Computed properties of Ag2PdF4 (P21/c)

The starting structure is a guess, made by putting other elements into another crystal's structure, and relaxing or resizing it with learned potentials.

We optimised the atoms and lattice with plane-wave PBEsol in VASP, keeping the symmetry. We then ran the hybrid HSE06 (VASP) and r2SCAN (VASP) on the result.

Computing times, on virtual CPUs of a shared Intel Xeon server
Method | k-points | One run
PBEsol (VASP) | 7×5×3 | 4.2 min on 2 CPUs
r2SCAN (VASP) | 7×5×3 | 6.4 min on 4 CPUs
OFR2 (VASP) | 7×5×3 | 1.9 min on 4 CPUs
HSE06 (VASP) | 4×3×2 | 16 min on 16 CPUs
One run is the wall time to compute the 14-atom cell from scratch, at fixed geometry with those k-points, plus any analysis of its bands, orbitals and charges, which differs between methods. Semilocal runs correct the energies, forces and stresses of HSE06 (VASP) for a coarse k-mesh, and a single run's time leaves them out.

The HSE06 k-mesh is coarse, which can put its gap about 0.05 eV off.

Property | Method and value
Band gap (eV) | PBEsol gives 0.92, HSE06 gives 2.83, r2SCAN gives 1.29
Formation energy (eV/atom) | PBEsol gives −1.027
Volume per atom (Å³) | PBEsol gives 14.07
Bulk modulus (GPa) | PBEsol gives 61
Harmonic-mean electron mass (m_e) | HSE06 gives 0.631, r2SCAN gives 1.637
Shear modulus (GPa) | PBEsol gives 11

In PBEsol the gap is nearly direct; the valence edge is mainly Ag d and Pd d; the conduction edge is mainly Pd d and F p. The machine-learned potential PET-MAD-S 1.6 has no result, as it relaxes the parent to another structure.

At 0 K, PBEsol finds no imaginary vibration at the zone centre.

The crystal is monoclinic (P21/c). Its primitive cell in POSCAR format:
Ag2PdF4
1.0
4.016 -0.0372 -0.0509
0.5253 5.6298 -0.036
0.1107 0.0453 8.7022
F Pd Ag
8 2 4
Direct
0.1882 0.0056 0.7921
0.8118 0.9944 0.2079
0.1882 0.5056 0.7079
0.8118 0.4944 0.2921
0.2921 0.2114 0.4573
0.7079 0.7886 0.5427
0.2921 0.7114 0.0427
0.7079 0.2886 0.9573
0 0 0
0 0.5 0.5
0.3347 0.3287 0.1753
0.6653 0.6713 0.8247
0.3347 0.8287 0.3247
0.6653 0.1713 0.6753